Relaxed structures from a DFT study of the reaction Rh(acac)(CO)2* + O* → Rh(acac)(CO)* + CO2* on Rh(111) precovered with 7.6 O per nm²

They can include metastable forms and reference structures, such as a clean host or a free molecule. Learned potentials proposed many of the starting structures, and made any amorphous part.

A slab (O12Rh100), relaxed in rev-vdW-DF2 with the first 50 atoms held:
112
Lattice="13.4753 0 0 -6.7377 11.67 0 0 0 25" pbc="T T F"
Rh 0 1.556 6
Rh 2.695 1.556 6
Rh 5.39 1.556 6
Rh 8.085 1.556 6
Rh 10.78 1.556 6
Rh -1.347 3.89 6
Rh 1.348 3.89 6
Rh 4.043 3.89 6
Rh 6.738 3.89 6
Rh 9.433 3.89 6
Rh -2.695 6.224 6
Rh 0 6.224 6
Rh 2.695 6.224 6
Rh 5.39 6.224 6
Rh 8.085 6.224 6
Rh -4.043 8.558 6
Rh -1.347 8.558 6
Rh 1.348 8.558 6
Rh 4.043 8.558 6
Rh 6.738 8.558 6
Rh -5.39 10.892 6
Rh -2.695 10.892 6
Rh 0 10.892 6
Rh 2.695 10.892 6
Rh 5.39 10.892 6
Rh 1.348 0.778 8.2
Rh 4.043 0.778 8.2
Rh 6.738 0.778 8.2
Rh 9.433 0.778 8.2
Rh 12.128 0.778 8.2
Rh 0 3.112 8.2
Rh 2.695 3.112 8.2
Rh 5.39 3.112 8.2
Rh 8.085 3.112 8.2
Rh 10.78 3.112 8.2
Rh -1.347 5.446 8.2
Rh 1.348 5.446 8.2
Rh 4.043 5.446 8.2
Rh 6.738 5.446 8.2
Rh 9.433 5.446 8.2
Rh -2.695 7.78 8.2
Rh 0 7.78 8.2
Rh 2.695 7.78 8.2
Rh 5.39 7.78 8.2
Rh 8.085 7.78 8.2
Rh -4.043 10.114 8.2
Rh -1.347 10.114 8.2
Rh 1.348 10.114 8.2
Rh 4.043 10.114 8.2
Rh 6.738 10.114 8.2
Rh 9.433 2.348 10.331
Rh 6.736 6.998 10.35
Rh -0.004 9.336 10.34
Rh 2.697 9.335 10.33
Rh 0.011 0.017 10.388
Rh 2.694 0.011 10.367
Rh 5.38 0.008 10.378
Rh 8.085 0.011 10.353
Rh 10.79 0.009 10.356
Rh -1.343 2.335 10.4
Rh 1.354 2.34 10.405
Rh 4.036 2.329 10.372
Rh 6.741 2.335 10.39
Rh 0.01 4.659 10.36
Rh 2.699 4.653 10.393
Rh 5.373 4.66 10.362
Rh 8.083 4.667 10.386
Rh 10.781 4.657 10.375
Rh -4.04 7.004 10.383
Rh -1.354 6.991 10.378
Rh 1.34 6.991 10.352
Rh 4.039 6.987 10.364
Rh -5.396 9.35 10.36
Rh -2.703 9.34 10.379
Rh 5.403 9.335 10.353
Rh -1.297 8.581 12.512
Rh 1.355 8.612 12.509
Rh 4.046 8.557 12.505
Rh 2.701 10.843 12.5
Rh 0.058 10.863 12.518
Rh 5.335 10.857 12.519
Rh 8.119 1.499 12.574
Rh 10.764 1.503 12.577
Rh -1.365 3.908 12.635
Rh 6.743 3.883 12.612
Rh -2.691 6.257 12.635
Rh 0.029 6.33 12.642
Rh 2.727 6.303 12.559
Rh 5.29 6.261 12.59
Rh -4.013 8.537 12.631
Rh 6.655 8.607 12.582
Rh -2.614 10.835 12.647
Rh -0.079 1.508 12.665
Rh 5.481 1.493 12.659
Rh 9.416 3.798 12.667
Rh 4.063 3.9 12.68
Rh 8.042 6.238 12.706
Rh -5.422 10.857 12.653
Rh 2.693 1.523 12.908
Rh 1.33 3.919 12.87
O 9.455 5.388 13.834
O -1.336 5.533 13.843
O 6.588 5.484 13.822
O 7.973 7.89 13.821
O -3.989 10.064 13.842
O 1.181 0.665 13.916
O 4.214 0.66 13.903
O 9.444 2.166 13.887
O -0.159 3.046 13.899
O 5.485 3.064 13.851
O 1.448 5.68 13.882
O 2.774 3.197 13.959
